Relaxed crystal structures

Sc2Te4O11 (C2/c), relaxed in r2SCAN:
{"group": "C2/c", "cell": {"a": 12.17, "b": 4.95, "c": 15.736, "beta": 105.64}, "sites": [["Sc", "8f", 0.1231, 0.2523, 0.0361], ["Te", "8f", 0.1236, 0.2142, 0.6954], ["Te", "8f", 0.1244, 0.2199, 0.3758], ["O", "4e", 0, 0.654, 0.25], ["O", "8f", 0.0246, 0.0606, 0.5908], ["O", "8f", 0.0723, 0.4111, 0.4593], ["O", "8f", 0.1449, 0.4365, 0.1606], ["O", "8f", 0.2053, 0.0567, 0.949], ["O", "8f", 0.2452, 0.0611, 0.6249]]}

In2Te4O11 (C2/c), no spin, relaxed in r2SCAN:
{"group": "C2/c", "cell": {"a": 12.508, "b": 4.935, "c": 16.084, "beta": 103.11}, "sites": [["In", "8f", 0.133, 0.2578, 0.0441], ["Te", "8f", 0.1248, 0.1962, 0.6982], ["Te", "8f", 0.1236, 0.2303, 0.3775], ["O", "4e", 0, 0.682, 0.25], ["O", "8f", 0.0343, 0.0391, 0.5981], ["O", "8f", 0.0715, 0.4254, 0.4584], ["O", "8f", 0.1446, 0.451, 0.1652], ["O", "8f", 0.1999, 0.0438, 0.9499], ["O", "8f", 0.2494, 0.0543, 0.6277]]}

Te4O11F2 (C2/c), relaxed in r2SCAN:
{"group": "C2/c", "cell": {"a": 22.321, "b": 4.958, "c": 7.154, "beta": 89.69}, "sites": [["Te", "8f", 0.9229, -0.0012, 0.2915], ["Te", "8f", 0.808, 0.5022, 0.7632], ["O", "4e", 0, 0.8331, 0.25], ["F", "8f", 0.9598, 0.3107, 0.3772], ["O", "8f", 0.9226, 0.8587, 0.5419], ["O", "8f", 0.8834, 0.3235, 0.7126], ["O", "8f", 0.8479, 0.8244, 0.8404], ["O", "8f", 0.8079, 0.3643, 0.0127], ["O", "8f", 0.7665, 0.8168, 0.1857]]}

Te4O11F2 (C2221), relaxed in r2SCAN:
{"group": "C222_1", "cell": {"a": 35.421, "b": 4.815, "c": 4.469}, "sites": [["Te", "4a", 0.038, 0, 0], ["Te", "4a", 0.6531, 0, 0], ["Te", "4a", 0.2691, 0, 0], ["Te", "4a", 0.8851, 0, 0], ["O", "4b", 0, 0.8409, 0.25], ["F", "8c", 0.0379, 0.3257, 0.2171], ["O", "8c", 0.0757, 0.8406, 0.2567], ["O", "8c", 0.1153, 0.328, 0.2492], ["O", "8c", 0.1526, 0.8285, 0.2497], ["O", "8c", 0.192, 0.3414, 0.25], ["O", "8c", 0.2314, 0.8289, 0.2506]]}

TeO3 (P6322), no spin, relaxed in r2SCAN:
{"group": "P6_322", "cell": {"a": 4.769, "c": 4.45}, "sites": [["Te", "2c", "1/3", "2/3", 0.25], ["O", "6g", 0.3394, 0, 0]]}

Te4O11F2 (C2/c), relaxed in r2SCAN:
{"group": "C2/c", "cell": {"a": 12.055, "b": 4.84, "c": 14.465, "beta": 114.76}, "sites": [["Te", "8f", 0.2292, 0.011, 0.1534], ["Te", "8f", 0.5785, 0.5101, 0.3842], ["O", "4e", 0, 0.8582, 0.25], ["O", "8f", 0.6183, 0.8422, 0.3326], ["O", "8f", 0.7297, 0.3341, 0.4025], ["O", "8f", 0.8461, 0.8462, 0.4802], ["F", "8f", 0.9637, 0.3088, 0.5671], ["O", "8f", 0.0742, 0.8264, 0.6319], ["O", "8f", 0.1963, 0.3182, 0.7134]]}

Te4O11F2 (C2), relaxed in r2SCAN:
{"group": "C2", "cell": {"a": 17.964, "b": 4.886, "c": 9.341, "beta": 108.82}, "sites": [["Te", "4c", 0.0206, -0.0029, 0.8293], ["Te", "4c", 0.9043, 0.4979, 0.366], ["Te", "4c", 0.7869, 0.0048, 0.9037], ["Te", "4c", 0.673, 0.5, 0.4408], ["O", "2a", 0, 0.8304, 0], ["F", "4c", 0.9688, 0.3133, 0.8538], ["O", "4c", 0.924, 0.8492, 0.6946], ["O", "4c", 0.8846, 0.32, 0.534], ["O", "4c", 0.8503, 0.826, 0.3932], ["O", "4c", 0.8096, 0.3554, 0.2276], ["O", "4c", 0.765, 0.8324, 0.072], ["O", "2b", 0, 0.644, 0.5], ["O", "4c", 0.9576, 0.1744, 0.3361], ["O", "4c", 0.926, 0.6742, 0.1982], ["O", "4c", 0.883, 0.1468, 0.0359], ["F", "4c", 0.8376, 0.6863, 0.8788], ["O", "4c", 0.8084, 0.1637, 0.7326], ["O", "4c", 0.7675, 0.6751, 0.5732]]}

Te4O11F2 (C2/c), relaxed in r2SCAN:
{"group": "C2/c", "cell": {"a": 31.851, "b": 4.925, "c": 5.206, "beta": 92.51}, "sites": [["Te", "8f", 0.9438, 0.7499, 0.7606], ["Te", "8f", 0.8314, 0.2512, 0.2815], ["O", "4e", 0, 0.1131, 0.25], ["O", "8f", 0.9592, 0.5687, 0.0762], ["O", "8f", 0.9283, 0.0686, 0.9449], ["O", "8f", 0.8876, 0.6115, 0.7707], ["O", "8f", 0.8465, 0.0673, 0.5955], ["O", "8f", 0.8149, 0.5649, 0.4701], ["F", "8f", 0.7765, 0.1295, 0.2893]]}

Te4O11F2 (C2), relaxed in r2SCAN:
{"group": "C2", "cell": {"a": 17.983, "b": 4.833, "c": 9.375, "beta": 108.57}, "sites": [["Te", "4c", 0.0212, -0.0019, 0.8274], ["Te", "4c", 0.9039, 0.5, 0.3677], ["Te", "4c", 0.7881, 0.0016, 0.9009], ["Te", "4c", 0.6312, 0.0013, 0.2858], ["O", "2a", 0, 0.8413, 0], ["O", "4c", 0.9626, 0.327, 0.8436], ["O", "4c", 0.9266, 0.8309, 0.6984], ["O", "4c", 0.8834, 0.3353, 0.5385], ["F", "4c", 0.8531, 0.8199, 0.3943], ["O", "4c", 0.8067, 0.3553, 0.2387], ["O", "4c", 0.7662, 0.8233, 0.066], ["O", "2b", 0, 0.6497, 0.5], ["O", "4c", 0.9563, 0.168, 0.3414], ["O", "4c", 0.9228, 0.6731, 0.1974], ["O", "4c", 0.8831, 0.152, 0.041], ["O", "4c", 0.844, 0.6738, 0.8781], ["O", "4c", 0.8076, 0.1873, 0.7345], ["F", "4c", 0.7791, 0.6611, 0.585]]}
